Relaxed structures from a DFT study of the reaction OH* + MeSO3H → O3SMe* + H2O (surface group's replacement) on amorphous SiO2 with 4.1 OH per nm²

They can include metastable forms and reference structures, such as a clean host or a free molecule. Learned potentials proposed many of the starting structures, and made any amorphous part.

A slab (CH16O63SSi29), relaxed in r2SCAN+rVV10 with the first 34 atoms held:
110
Lattice="12.0481 0 0 -0.1842 12.0409 0 0 0 27.5" pbc="T T F"
H 6.495 8.504 6
H 1.397 2.37 6.221
H 5.891 4.253 6.189
H 11.44 11.547 6.235
O 0.269 11.591 6.618
O 0.771 2.226 6.933
O 8.161 3.645 7.092
H 10.633 4.226 7.212
Si 6.606 3.958 7.436
Si 6.571 8.685 7.449
Si 0.771 0.764 7.654
O 7.192 10.182 7.743
H 2.94 4.14 7.884
Si 9.444 3.98 8.027
O 5.941 2.668 8.148
O 7.549 7.546 8.092
O 5.076 8.57 8.086
O 2.237 0.405 8.21
O 6.488 5.182 8.481
O 9.145 0.083 8.704
O 11.695 0.874 8.784
O 9.067 5.368 8.81
O 3.884 10.753 8.875
O 9.703 2.679 8.951
Si 7.654 6.183 8.968
Si 7.948 10.878 9
Si 3.326 0.06 9.347
Si 10.2 1.178 9.301
Si 4.285 9.267 9.312
O 8.806 9.659 9.647
O 2.968 8.441 9.835
O 6.863 11.426 10.101
O 5.329 9.28 10.562
O 2.308 11.819 10.685
Si 3.006 4.284 9.332
O 2.986 5.879 9.473
O 4.472 1.163 9.661
Si 5.365 2.515 9.667
O 4.382 3.745 9.991
O 1.802 3.551 10.141
O 7.321 6.419 10.534
Si 2.844 7.021 10.574
O 6.536 2.618 10.8
O 10.352 1.095 10.903
Si 9.2 9.47 11.214
O 1.401 6.814 11.286
O 10.685 9.999 11.495
O 11.742 3.264 11.582
O 4.138 7.023 11.568
Si 1.312 3.303 11.671
O 9.003 7.959 11.714
Si 7.105 11.487 11.704
O 9.048 3.173 11.792
Si 10.459 2.354 11.926
Si 4.963 8.395 11.909
O 7.964 0.858 12.047
Si 7.609 2.432 12.004
Si 7.659 7.077 11.965
Si 2.022 0.275 12.148
O 8.182 10.361 12.106
O 1.973 1.913 12.232
O 0.343 11.782 12.391
O 6.411 7.994 12.489
O 1.742 4.587 12.593
Si 1.189 6.119 12.744
O 5.862 11.316 12.722
Si 11.436 10.562 12.808
O 3.975 9.242 12.859
O 7.941 6.034 13.157
O 11.728 6.121 13.344
O 2.789 11.609 13.253
O 10.714 1.795 13.415
O 0.231 9.303 13.36
O 7.099 2.761 13.505
O 1.975 7.165 13.721
O 10.365 11.209 13.874
Si 3.37 10.263 13.962
H 3.499 2.774 14.262
Si 1.169 8.438 14.374
H 7.981 10.33 14.385
Si 5.947 11.267 14.374
Si 10.253 0.664 14.461
Si 8.258 6.426 14.719
O 9.71 7.173 14.736
O 8.727 0.98 14.841
Si 11.2 6.572 14.84
O 6.205 0.727 14.938
Si 7.343 1.869 14.866
O 2.274 9.494 14.883
O 7.139 10.266 14.85
O 4.572 10.669 14.944
O 0.966 3.486 15.249
H 7.021 8.276 15.167
C 3.533 2.942 15.337
O 7.113 7.335 15.375
O 0.145 7.741 15.418
O 1.723 1.184 15.588
H 3.805 3.972 15.563
O 8.401 5.059 15.593
H 0.761 0.952 15.72
H 11.821 4.607 15.749
O 11.163 0.755 15.825
H 4.216 2.251 15.827
O 11.115 5.286 15.82
H 9.323 4.914 15.882
S 1.926 2.69 15.996
H 7.537 3.709 16.062
O 7.222 2.785 16.164
H 10.807 1.268 16.556
O 1.926 2.837 17.416

A slab (CH16O63SSi29), relaxed in r2SCAN+rVV10 with the first 34 atoms held:
110
Lattice="12.0481 0 0 -0.1842 12.0409 0 0 0 27.5" pbc="T T F"
H 6.495 8.504 6
H 1.397 2.37 6.221
H 5.891 4.253 6.189
H 11.44 11.547 6.235
O 0.269 11.591 6.618
O 0.771 2.226 6.933
O 8.161 3.645 7.092
H 10.633 4.226 7.212
Si 6.606 3.958 7.436
Si 6.571 8.685 7.449
Si 0.771 0.764 7.654
O 7.192 10.182 7.743
H 2.94 4.14 7.884
Si 9.444 3.98 8.027
O 5.941 2.668 8.148
O 7.549 7.546 8.092
O 5.076 8.57 8.086
O 2.237 0.405 8.21
O 6.488 5.182 8.481
O 9.145 0.083 8.704
O 11.695 0.874 8.784
O 9.067 5.368 8.81
O 3.884 10.753 8.875
O 9.703 2.679 8.951
Si 7.654 6.183 8.968
Si 7.948 10.878 9
Si 3.326 0.06 9.347
Si 10.2 1.178 9.301
Si 4.285 9.267 9.312
O 8.806 9.659 9.647
O 2.968 8.441 9.835
O 6.863 11.426 10.101
O 5.329 9.28 10.562
O 2.308 11.819 10.685
Si 3.012 4.303 9.33
O 3.026 5.899 9.461
O 4.473 1.162 9.66
Si 5.363 2.514 9.668
O 4.378 3.742 9.99
O 1.793 3.621 10.154
O 7.319 6.426 10.533
Si 2.853 7.022 10.578
O 6.527 2.618 10.81
O 10.358 1.105 10.901
Si 9.2 9.473 11.213
O 1.416 6.784 11.292
O 10.683 10.013 11.486
O 11.738 3.287 11.576
O 4.138 7.035 11.584
Si 1.309 3.328 11.677
O 9.004 7.962 11.715
Si 7.11 11.493 11.703
O 9.042 3.186 11.772
Si 10.455 2.375 11.91
Si 4.964 8.407 11.915
O 7.978 0.86 12.036
Si 7.613 2.433 12.005
Si 7.658 7.082 11.965
Si 2.017 0.297 12.137
O 8.181 10.361 12.106
O 1.981 1.928 12.179
O 0.335 11.812 12.386
O 6.412 8.002 12.495
O 1.723 4.582 12.651
O 5.869 11.332 12.726
Si 1.194 6.128 12.77
Si 11.438 10.581 12.796
O 3.974 9.271 12.851
O 7.939 6.032 13.152
O 0.251 9.328 13.33
O 2.775 11.645 13.266
O 10.703 1.82 13.4
O 11.732 6.153 13.367
O 7.13 2.748 13.518
O 1.98 7.197 13.722
O 10.36 11.21 13.87
Si 3.369 10.292 13.955
Si 10.275 0.68 14.443
Si 1.176 8.473 14.363
H 7.974 10.309 14.379
Si 5.956 11.271 14.377
H 3.705 3.568 14.508
Si 8.268 6.409 14.714
O 9.7 7.192 14.721
O 8.747 0.945 14.85
O 7.133 10.251 14.847
Si 7.376 1.856 14.881
Si 11.202 6.626 14.857
O 2.273 9.532 14.881
O 4.569 10.692 14.94
O 6.226 0.725 14.954
O 1.251 2.457 14.968
H 6.996 8.225 15.177
H 0.545 1.877 15.365
H 3.965 2.049 15.436
O 7.111 7.289 15.393
O 0.136 7.812 15.413
C 3.68 3.097 15.49
O 8.451 5.036 15.568
O 11.285 0.937 15.708
H 9.362 4.917 15.901
O 11.136 5.376 15.883
S 2.04 3.201 16.109
H 7.595 3.693 16.068
O 1.644 4.593 16.087
H -0.042 4.985 16.116
O 7.255 2.779 16.174
H 4.324 3.629 16.189
H 11.214 0.447 16.53
O 1.894 2.473 17.332

A slab (CH16O63SSi29), relaxed in r2SCAN+rVV10 with the first 34 atoms held:
110
Lattice="12.0481 0 0 -0.1842 12.0409 0 0 0 27.5" pbc="T T F"
H 6.495 8.504 6
H 1.397 2.37 6.221
H 5.891 4.253 6.189
H 11.44 11.547 6.235
O 0.269 11.591 6.618
O 0.771 2.226 6.933
O 8.161 3.645 7.092
H 10.633 4.226 7.212
Si 6.606 3.958 7.436
Si 6.571 8.685 7.449
Si 0.771 0.764 7.654
O 7.192 10.182 7.743
H 2.94 4.14 7.884
Si 9.444 3.98 8.027
O 5.941 2.668 8.148
O 7.549 7.546 8.092
O 5.076 8.57 8.086
O 2.237 0.405 8.21
O 6.488 5.182 8.481
O 9.145 0.083 8.704
O 11.695 0.874 8.784
O 9.067 5.368 8.81
O 3.884 10.753 8.875
O 9.703 2.679 8.951
Si 7.654 6.183 8.968
Si 7.948 10.878 9
Si 3.326 0.06 9.347
Si 10.2 1.178 9.301
Si 4.285 9.267 9.312
O 8.806 9.659 9.647
O 2.968 8.441 9.835
O 6.863 11.426 10.101
O 5.329 9.28 10.562
O 2.308 11.819 10.685
Si 3.01 4.294 9.326
O 3.04 5.89 9.456
O 4.473 1.158 9.655
Si 5.356 2.511 9.659
O 4.369 3.733 9.997
O 1.783 3.603 10.128
O 7.32 6.446 10.524
Si 2.857 7.021 10.561
O 6.527 2.613 10.782
O 10.341 1.096 10.902
O 1.396 6.796 11.229
Si 9.173 9.476 11.226
O 11.711 3.288 11.544
O 10.645 10.026 11.52
Si 1.279 3.315 11.644
O 4.124 7.034 11.589
O 9.029 3.179 11.736
O 9.002 7.965 11.746
Si 7.086 11.505 11.705
Si 10.439 2.368 11.914
Si 4.983 8.392 11.922
Si 7.601 2.448 11.98
Si 7.681 7.048 11.977
Si 1.985 0.286 12.131
O 7.949 0.871 12.071
O 8.126 10.346 12.11
O 1.931 1.921 12.181
O 0.302 11.81 12.364
O 6.411 7.926 12.521
O 1.692 4.592 12.598
Si 1.154 6.138 12.692
O 5.824 11.37 12.709
Si 11.384 10.618 12.829
O 4.026 9.257 12.891
O 8.019 5.906 13.046
O 2.731 11.604 13.247
O 11.693 6.161 13.276
O 10.709 1.829 13.4
O 0.19 9.367 13.393
O 7.061 2.834 13.461
H 3.858 4.873 13.522
O 1.93 7.191 13.674
O 10.306 11.272 13.875
Si 3.361 10.283 13.959
H 5.454 4.539 14.272
H 7.876 10.292 14.307
Si 1.133 8.463 14.357
Si 5.914 11.378 14.362
Si 10.253 0.732 14.496
C 4.421 4.829 14.451
Si 8.576 5.589 14.54
O 3.677 2.319 14.625
O 9.274 4.112 14.561
H 4.491 1.789 14.793
Si 7.355 1.98 14.839
O 6.13 0.885 14.872
O 8.718 1.115 14.867
Si 11.317 6.437 14.864
O 9.73 6.682 14.934
O 2.282 9.475 14.87
O 7.149 10.505 14.9
O 4.53 10.795 14.939
H 10.126 4.082 15.023
H 4.388 5.783 14.975
O 0.113 7.736 15.394
S 3.664 3.635 15.495
O 7.342 5.666 15.574
O 2.285 3.978 15.682
O 11.649 5.101 15.731
O 11.187 0.782 15.809
H 0.51 4.768 15.788
O 7.162 2.916 16.145
H 7.237 4.838 16.068
H 11.064 1.477 16.458
H 6.259 2.93 16.515
O 4.491 3.42 16.656

A slab (CH16O63SSi29), relaxed in r2SCAN+rVV10 with the first 34 atoms held:
110
Lattice="12.0481 0 0 -0.1842 12.0409 0 0 0 27.5" pbc="T T F"
H 6.495 8.504 6
H 1.397 2.37 6.221
H 5.891 4.253 6.189
H 11.44 11.547 6.236
O 0.269 11.59 6.618
O 0.771 2.226 6.933
O 8.161 3.645 7.092
H 10.634 4.226 7.212
Si 6.606 3.958 7.436
Si 6.571 8.685 7.449
Si 0.771 0.764 7.654
O 7.192 10.182 7.744
H 2.94 4.14 7.884
Si 9.444 3.98 8.027
O 5.941 2.668 8.148
O 7.549 7.546 8.092
O 5.076 8.57 8.086
O 2.237 0.405 8.21
O 6.488 5.182 8.481
O 9.145 0.083 8.704
O 11.695 0.874 8.784
O 9.067 5.368 8.81
O 3.884 10.753 8.875
O 9.703 2.679 8.951
Si 7.654 6.183 8.968
Si 7.948 10.878 9
Si 3.326 0.06 9.346
Si 10.2 1.178 9.301
Si 4.285 9.267 9.312
O 8.806 9.659 9.647
O 2.968 8.441 9.835
O 6.863 11.426 10.101
O 5.329 9.28 10.562
O 2.308 11.819 10.685
Si 3.013 4.304 9.329
O 3.029 5.9 9.459
O 4.474 1.161 9.66
Si 5.363 2.514 9.668
O 4.377 3.742 9.991
O 1.792 3.624 10.151
O 7.32 6.426 10.533
Si 2.854 7.022 10.578
O 6.528 2.618 10.809
O 10.358 1.105 10.902
Si 9.199 9.474 11.214
O 1.417 6.78 11.29
O 10.682 10.014 11.49
O 11.737 3.287 11.571
O 4.138 7.034 11.584
Si 1.308 3.328 11.673
O 9.004 7.962 11.715
Si 7.11 11.494 11.703
O 9.042 3.186 11.772
Si 10.456 2.376 11.91
Si 4.964 8.406 11.915
O 7.977 0.862 12.036
Si 7.612 2.434 12.004
Si 7.658 7.082 11.965
Si 2.017 0.297 12.137
O 8.179 10.361 12.106
O 1.98 1.928 12.174
O 0.335 11.812 12.386
O 6.413 8.002 12.494
O 1.719 4.579 12.652
O 5.868 11.334 12.725
Si 1.192 6.125 12.768
Si 11.436 10.584 12.799
O 3.976 9.27 12.852
O 7.939 6.033 13.152
O 0.248 9.331 13.337
O 2.774 11.642 13.265
O 10.708 1.826 13.401
O 11.729 6.152 13.363
O 7.127 2.752 13.515
O 1.978 7.195 13.72
O 10.36 11.217 13.872
Si 3.369 10.29 13.955
Si 10.274 0.688 14.445
Si 1.175 8.47 14.364
H 7.973 10.315 14.377
Si 5.954 11.275 14.377
H 3.758 3.511 14.571
Si 8.265 6.415 14.714
O 9.699 7.194 14.72
O 8.744 0.952 14.846
O 7.133 10.257 14.847
Si 7.373 1.861 14.879
Si 11.198 6.623 14.854
O 2.276 9.527 14.88
O 4.569 10.694 14.941
O 6.224 0.729 14.954
O 1.356 2.319 15.004
H 6.997 8.236 15.171
H 0.599 1.797 15.388
O 7.109 7.3 15.388
O 0.137 7.804 15.413
H 4.061 2.063 15.595
C 3.722 3.097 15.577
O 8.442 5.044 15.574
O 11.274 0.946 15.718
H 9.355 4.921 15.898
O 11.124 5.37 15.875
O 1.606 4.527 16.037
S 2.059 3.155 16.137
H 7.59 3.7 16.065
H -0.062 4.949 16.088
O 7.252 2.785 16.171
H 4.313 3.702 16.263
H 11.171 0.474 16.548
O 1.898 2.482 17.389

A slab (CH14O62SSi29), relaxed in r2SCAN+rVV10 with the first 34 atoms held:
107
Lattice="12.0481 0 0 -0.1842 12.0409 0 0 0 27.5" pbc="T T F"
H 6.495 8.504 6
H 1.397 2.37 6.221
H 5.891 4.253 6.189
H 11.44 11.547 6.235
O 0.269 11.591 6.618
O 0.771 2.226 6.933
O 8.161 3.645 7.092
H 10.633 4.226 7.212
Si 6.606 3.958 7.436
Si 6.571 8.685 7.449
Si 0.771 0.764 7.654
O 7.192 10.182 7.743
H 2.94 4.14 7.884
Si 9.444 3.98 8.027
O 5.941 2.668 8.148
O 7.549 7.546 8.092
O 5.076 8.57 8.086
O 2.237 0.405 8.21
O 6.488 5.182 8.481
O 9.145 0.083 8.704
O 11.695 0.874 8.784
O 9.067 5.368 8.81
O 3.884 10.753 8.875
O 9.703 2.679 8.951
Si 7.654 6.183 8.968
Si 7.948 10.878 9
Si 3.326 0.06 9.347
Si 10.2 1.178 9.301
Si 4.285 9.267 9.312
O 8.806 9.659 9.647
O 2.968 8.441 9.835
O 6.863 11.426 10.101
O 5.329 9.28 10.562
O 2.308 11.819 10.685
Si 3.018 4.294 9.332
O 3.009 5.89 9.464
O 4.469 1.165 9.66
Si 5.367 2.513 9.671
O 4.391 3.75 9.987
O 1.816 3.583 10.158
O 7.321 6.417 10.536
Si 2.849 7.021 10.575
O 6.524 2.605 10.821
O 10.354 1.1 10.899
Si 9.194 9.466 11.214
O 1.406 6.793 11.281
O 11.732 3.291 11.544
O 10.681 9.992 11.495
O 4.134 7.031 11.578
Si 1.301 3.318 11.675
O 9.001 7.954 11.711
Si 7.109 11.491 11.705
O 9.036 3.188 11.751
Si 10.449 2.384 11.889
Si 4.964 8.4 11.911
Si 7.614 2.43 12.015
Si 7.657 7.074 11.969
Si 2.005 0.284 12.137
O 7.979 0.856 12.05
O 8.178 10.356 12.103
O 1.941 1.915 12.224
O 0.326 11.788 12.378
O 6.41 7.995 12.489
O 1.703 4.58 12.639
O 5.864 11.329 12.725
Si 1.18 6.125 12.75
Si 11.427 10.566 12.804
O 3.974 9.263 12.851
O 7.944 6.042 13.168
O 11.717 6.143 13.348
O 2.751 11.627 13.276
O 10.705 1.832 13.377
O 0.233 9.321 13.366
O 7.165 2.755 13.534
O 1.968 7.181 13.716
O 10.352 11.219 13.867
Si 3.37 10.276 13.955
Si 10.302 0.695 14.425
Si 1.169 8.451 14.376
Si 5.959 11.277 14.377
H 8.003 10.355 14.469
Si 8.252 6.447 14.731
O 9.705 7.199 14.744
Si 11.193 6.593 14.846
O 7.124 10.243 14.849
O 8.802 0.988 14.894
Si 7.404 1.87 14.903
O 2.279 9.506 14.885
O 4.565 10.705 14.936
O 6.272 0.722 14.954
H 7.023 8.308 15.154
O 0.412 2.968 15.411
O 7.107 7.368 15.37
O 0.143 7.761 15.423
H 2.074 0.738 15.603
O 8.39 5.091 15.618
O 11.357 0.784 15.698
H 11.68 4.529 15.714
O 11.113 5.316 15.835
H 9.303 4.955 15.936
H 7.554 3.713 16.101
O 7.272 2.781 16.199
S 0.189 1.912 16.371
C 1.691 1.02 16.582
H 2.387 1.692 17.082
H 1.49 0.146 17.196
O 11.662 2.244 17.629

A slab (CH14O62SSi29), relaxed in r2SCAN+rVV10 with the first 34 atoms held:
107
Lattice="12.0481 0 0 -0.1842 12.0409 0 0 0 27.5" pbc="T T F"
H 6.495 8.504 6
H 1.397 2.37 6.221
H 5.891 4.253 6.189
H 11.44 11.547 6.235
O 0.269 11.591 6.618
O 0.771 2.226 6.933
O 8.161 3.645 7.092
H 10.633 4.226 7.212
Si 6.606 3.958 7.436
Si 6.571 8.685 7.449
Si 0.771 0.764 7.654
O 7.192 10.182 7.743
H 2.94 4.14 7.884
Si 9.444 3.98 8.027
O 5.941 2.668 8.148
O 7.549 7.546 8.092
O 5.076 8.57 8.086
O 2.237 0.405 8.21
O 6.488 5.182 8.481
O 9.145 0.083 8.704
O 11.695 0.874 8.784
O 9.067 5.368 8.81
O 3.884 10.753 8.875
O 9.703 2.679 8.951
Si 7.654 6.183 8.968
Si 7.948 10.878 9
Si 3.326 0.06 9.347
Si 10.2 1.178 9.301
Si 4.285 9.267 9.312
O 8.806 9.659 9.647
O 2.968 8.441 9.835
O 6.863 11.426 10.101
O 5.329 9.28 10.562
O 2.308 11.819 10.685
Si 3.016 4.295 9.333
O 3.005 5.89 9.47
O 4.471 1.165 9.66
Si 5.367 2.514 9.67
O 4.39 3.75 9.987
O 1.814 3.584 10.16
O 7.319 6.416 10.536
Si 2.848 7.023 10.581
O 6.53 2.613 10.816
O 10.356 1.095 10.9
Si 9.2 9.465 11.211
O 1.409 6.792 11.297
O 10.694 9.976 11.48
O 11.736 3.282 11.555
O 4.135 7.034 11.581
Si 1.307 3.312 11.678
O 9 7.954 11.709
Si 7.114 11.492 11.704
O 9.048 3.183 11.768
Si 10.459 2.37 11.9
Si 4.961 8.406 11.914
O 7.982 0.859 12.044
Si 7.619 2.432 12.009
Si 7.653 7.08 11.965
Si 2.014 0.28 12.144
O 8.189 10.362 12.102
O 1.947 1.911 12.222
O 0.335 11.777 12.371
O 6.412 8.006 12.486
O 1.702 4.573 12.647
O 5.873 11.337 12.728
Si 1.183 6.118 12.764
Si 11.449 10.545 12.787
O 3.978 9.265 12.858
O 7.932 6.053 13.173
O 0.257 9.299 13.342
O 2.765 11.621 13.269
O 10.723 1.806 13.386
O 11.718 6.133 13.366
O 7.164 2.755 13.529
O 1.973 7.164 13.737
O 10.364 11.184 13.848
Si 3.374 10.281 13.967
Si 10.305 0.65 14.41
Si 1.182 8.448 14.38
H 7.996 10.341 14.404
Si 5.962 11.284 14.381
Si 8.236 6.491 14.726
O 9.696 7.23 14.728
Si 11.181 6.617 14.847
O 7.142 10.26 14.844
O 8.8 0.951 14.863
Si 7.421 1.858 14.883
O 2.289 9.499 14.889
O 4.578 10.699 14.941
O 6.274 0.73 14.965
H 7.015 8.361 15.141
O 7.098 7.42 15.359
O 0.138 7.775 15.423
O 8.367 5.148 15.639
O 11.305 0.704 15.731
O 0.177 2.969 15.686
H 11.616 4.553 15.764
H 9.293 5.021 15.926
O 11.069 5.359 15.864
H 7.584 3.735 16.04
O 7.404 2.781 16.184
S 11.934 1.876 16.583
H 9.72 2.587 17.037
O 0.941 1.309 17.345
C 10.594 2.325 17.634
H 10.931 3.176 18.225
H 10.374 1.477 18.279

A slab (CH14O62SSi29), relaxed in r2SCAN+rVV10 with the first 34 atoms held:
107
Lattice="12.0481 0 0 -0.1842 12.0409 0 0 0 27.5" pbc="T T F"
H 6.495 8.504 6
H 1.397 2.37 6.221
H 5.891 4.253 6.189
H 11.44 11.547 6.235
O 0.269 11.591 6.618
O 0.771 2.226 6.933
O 8.161 3.645 7.092
H 10.633 4.226 7.212
Si 6.606 3.958 7.436
Si 6.571 8.685 7.449
Si 0.771 0.764 7.654
O 7.192 10.182 7.743
H 2.94 4.14 7.884
Si 9.444 3.98 8.027
O 5.941 2.668 8.148
O 7.549 7.546 8.092
O 5.076 8.57 8.086
O 2.237 0.405 8.21
O 6.488 5.182 8.481
O 9.145 0.083 8.704
O 11.695 0.874 8.784
O 9.067 5.368 8.81
O 3.884 10.753 8.875
O 9.703 2.679 8.951
Si 7.654 6.183 8.968
Si 7.948 10.878 9
Si 3.326 0.06 9.347
Si 10.2 1.178 9.301
Si 4.285 9.267 9.312
O 8.806 9.659 9.647
O 2.968 8.441 9.835
O 6.863 11.426 10.101
O 5.329 9.28 10.562
O 2.308 11.819 10.685
Si 3.011 4.294 9.329
O 3.005 5.891 9.453
O 4.472 1.164 9.658
Si 5.362 2.516 9.667
O 4.383 3.749 9.986
O 1.805 3.589 10.153
O 7.327 6.414 10.537
Si 2.852 7.018 10.568
O 6.528 2.624 10.804
O 10.353 1.103 10.903
Si 9.193 9.476 11.219
O 1.411 6.783 11.28
O 10.67 10.009 11.526
O 11.738 3.282 11.562
O 4.143 7.019 11.563
Si 1.311 3.305 11.673
O 9.004 7.961 11.713
Si 7.101 11.495 11.705
O 9.038 3.189 11.771
Si 10.451 2.38 11.899
Si 4.967 8.391 11.908
O 7.968 0.866 12.031
Si 7.606 2.438 12.002
Si 7.663 7.077 11.965
Si 2.02 0.275 12.148
O 8.174 10.365 12.11
O 1.958 1.909 12.213
O 0.339 11.777 12.361
O 6.416 7.993 12.486
O 1.713 4.568 12.641
Si 1.188 6.111 12.746
O 5.86 11.336 12.728
Si 11.444 10.574 12.826
O 3.986 9.227 12.871
O 7.95 6.047 13.169
O 2.797 11.584 13.224
O 10.703 1.837 13.4
O 11.724 6.118 13.35
O 0.223 9.306 13.382
O 7.121 2.761 13.512
O 1.97 7.167 13.715
O 10.404 11.239 13.924
Si 3.37 10.258 13.958
Si 10.241 0.705 14.432
Si 1.172 8.437 14.379
Si 5.934 11.286 14.381
H 7.986 10.39 14.454
Si 8.251 6.46 14.728
O 9.717 7.184 14.749
O 8.707 0.926 14.802
Si 11.202 6.572 14.844
Si 7.348 1.864 14.87
O 2.282 9.485 14.889
O 7.12 10.276 14.862
O 4.564 10.675 14.947
O 6.196 0.741 14.954
O 1.34 0.74 15.146
H 7.021 8.33 15.127
O 7.121 7.397 15.368
O 0.155 7.729 15.43
O 8.367 5.109 15.631
O 0.503 2.948 15.85
H 11.697 4.528 15.796
O 11.095 5.291 15.834
O 11.061 0.998 15.858
H 9.287 4.948 15.913
S 0.493 1.518 15.997
H 7.564 3.712 16.055
O 7.309 2.773 16.175
C 0.795 1.114 17.68
H 0.715 0.035 17.795
H 1.807 1.449 17.895
H 0.072 1.636 18.301

A slab (CH14O62SSi29), relaxed in r2SCAN+rVV10 with the first 34 atoms held:
107
Lattice="12.0481 0 0 -0.1842 12.0409 0 0 0 27.5" pbc="T T F"
H 6.495 8.504 6
H 1.397 2.37 6.221
H 5.891 4.253 6.189
H 11.44 11.547 6.236
O 0.269 11.59 6.618
O 0.771 2.226 6.933
O 8.161 3.645 7.092
H 10.634 4.226 7.212
Si 6.606 3.958 7.436
Si 6.571 8.685 7.449
Si 0.771 0.764 7.654
O 7.192 10.182 7.744
H 2.94 4.14 7.884
Si 9.444 3.98 8.027
O 5.941 2.668 8.148
O 7.549 7.546 8.092
O 5.076 8.57 8.086
O 2.237 0.405 8.21
O 6.488 5.182 8.481
O 9.145 0.083 8.704
O 11.695 0.874 8.784
O 9.067 5.368 8.81
O 3.884 10.753 8.875
O 9.703 2.679 8.951
Si 7.654 6.183 8.968
Si 7.948 10.878 9
Si 3.326 0.06 9.346
Si 10.2 1.178 9.301
Si 4.285 9.267 9.312
O 8.806 9.659 9.647
O 2.968 8.441 9.835
O 6.863 11.426 10.101
O 5.329 9.28 10.562
O 2.308 11.819 10.685
Si 3.011 4.295 9.329
O 3.005 5.891 9.452
O 4.472 1.164 9.658
Si 5.362 2.516 9.667
O 4.382 3.749 9.987
O 1.805 3.589 10.154
O 7.328 6.415 10.536
Si 2.853 7.017 10.569
O 6.528 2.625 10.804
O 10.353 1.103 10.903
Si 9.193 9.476 11.219
O 1.412 6.783 11.281
O 10.672 10.01 11.524
O 11.739 3.282 11.562
O 4.144 7.019 11.564
Si 1.312 3.305 11.674
O 9.004 7.962 11.713
Si 7.102 11.495 11.705
O 9.039 3.189 11.772
Si 10.452 2.38 11.9
Si 4.967 8.391 11.909
O 7.969 0.866 12.03
Si 7.606 2.438 12.002
Si 7.663 7.078 11.965
Si 2.02 0.276 12.148
O 8.175 10.366 12.11
O 1.959 1.909 12.213
O 0.339 11.778 12.362
O 6.416 7.993 12.486
O 1.713 4.567 12.642
Si 1.189 6.111 12.747
O 5.861 11.336 12.728
Si 11.445 10.573 12.824
O 3.985 9.227 12.87
O 7.95 6.046 13.168
O 2.797 11.584 13.225
O 10.704 1.835 13.399
O 11.725 6.118 13.351
O 0.226 9.306 13.377
O 7.121 2.761 13.513
O 1.97 7.166 13.716
O 10.405 11.236 13.922
Si 3.37 10.259 13.959
Si 10.241 0.702 14.431
Si 1.173 8.437 14.378
H 7.984 10.384 14.447
Si 5.935 11.285 14.381
Si 8.252 6.458 14.727
O 9.717 7.183 14.748
O 8.707 0.922 14.798
Si 11.202 6.573 14.843
Si 7.35 1.861 14.87
O 2.282 9.485 14.889
O 7.121 10.273 14.86
O 4.564 10.674 14.946
O 6.196 0.739 14.956
H 7.022 8.327 15.129
O 1.343 0.733 15.163
O 7.122 7.394 15.368
O 0.154 7.732 15.428
O 8.368 5.106 15.628
O 0.499 2.945 15.844
H 11.698 4.531 15.797
O 11.097 5.294 15.837
O 11.059 0.995 15.857
H 9.288 4.948 15.913
S 0.49 1.517 16.002
H 7.567 3.709 16.055
O 7.314 2.769 16.177
C 0.776 1.125 17.691
H 0.695 0.047 17.812
H 1.786 1.463 17.915
H 0.045 1.651 18.299

A slab (CH14O62SSi29), relaxed in r2SCAN+rVV10 with the first 34 atoms held:
107
Lattice="12.0481 0 0 -0.1842 12.0409 0 0 0 27.5" pbc="T T F"
H 6.495 8.504 6
H 1.397 2.37 6.221
H 5.891 4.253 6.189
H 11.44 11.547 6.235
O 0.269 11.591 6.618
O 0.771 2.226 6.933
O 8.161 3.645 7.092
H 10.633 4.226 7.212
Si 6.606 3.958 7.436
Si 6.571 8.685 7.449
Si 0.771 0.764 7.654
O 7.192 10.182 7.743
H 2.94 4.14 7.884
Si 9.444 3.98 8.027
O 5.941 2.668 8.148
O 7.549 7.546 8.092
O 5.076 8.57 8.086
O 2.237 0.405 8.21
O 6.488 5.182 8.481
O 9.145 0.083 8.704
O 11.695 0.874 8.784
O 9.067 5.368 8.81
O 3.884 10.753 8.875
O 9.703 2.679 8.951
Si 7.654 6.183 8.968
Si 7.948 10.878 9
Si 3.326 0.06 9.347
Si 10.2 1.178 9.301
Si 4.285 9.267 9.312
O 8.806 9.659 9.647
O 2.968 8.441 9.835
O 6.863 11.426 10.101
O 5.329 9.28 10.562
O 2.308 11.819 10.685
Si 3.018 4.294 9.332
O 3.01 5.89 9.464
O 4.469 1.165 9.66
Si 5.367 2.513 9.671
O 4.391 3.749 9.987
O 1.814 3.585 10.158
O 7.321 6.416 10.536
Si 2.849 7.021 10.575
O 6.524 2.605 10.821
O 10.354 1.099 10.9
Si 9.195 9.465 11.213
O 1.407 6.793 11.282
O 11.732 3.291 11.546
O 10.682 9.99 11.491
O 4.134 7.031 11.578
Si 1.302 3.317 11.675
O 9.002 7.953 11.711
Si 7.11 11.49 11.705
O 9.036 3.188 11.753
Si 10.45 2.383 11.891
Si 4.964 8.4 11.911
Si 7.614 2.429 12.015
Si 7.657 7.075 11.969
Si 2.006 0.284 12.139
O 7.98 0.855 12.05
O 8.179 10.356 12.103
O 1.943 1.915 12.221
O 0.327 11.788 12.374
O 6.41 7.997 12.488
O 1.701 4.579 12.64
Si 1.179 6.125 12.75
O 5.866 11.328 12.725
Si 11.431 10.564 12.799
O 3.975 9.262 12.851
O 7.941 6.044 13.171
O 11.716 6.147 13.346
O 2.752 11.626 13.274
O 10.705 1.831 13.379
O 0.238 9.318 13.359
O 7.165 2.753 13.534
O 1.969 7.178 13.718
O 10.353 11.213 13.862
Si 3.37 10.277 13.955
Si 10.298 0.687 14.419
Si 1.171 8.451 14.374
Si 5.96 11.276 14.376
H 8.003 10.352 14.461
Si 8.248 6.456 14.733
O 9.702 7.206 14.742
Si 11.189 6.599 14.842
O 7.126 10.242 14.848
O 8.801 0.983 14.893
Si 7.405 1.869 14.903
O 2.28 9.505 14.885
O 4.567 10.701 14.936
O 6.273 0.72 14.956
H 7.023 8.322 15.146
O 7.106 7.382 15.368
O 0.141 7.765 15.42
O 0.395 2.969 15.506
O 8.379 5.104 15.627
O 11.364 0.767 15.689
H 11.679 4.538 15.722
O 11.109 5.324 15.832
H 9.291 4.961 15.946
H 7.555 3.715 16.1
H 2.014 0.782 16.15
O 7.277 2.781 16.198
S 0.007 1.957 16.463
C 1.452 1.125 17.017
H 2.03 1.853 17.583
O 11.233 2.341 17.561
H 1.152 0.295 17.651
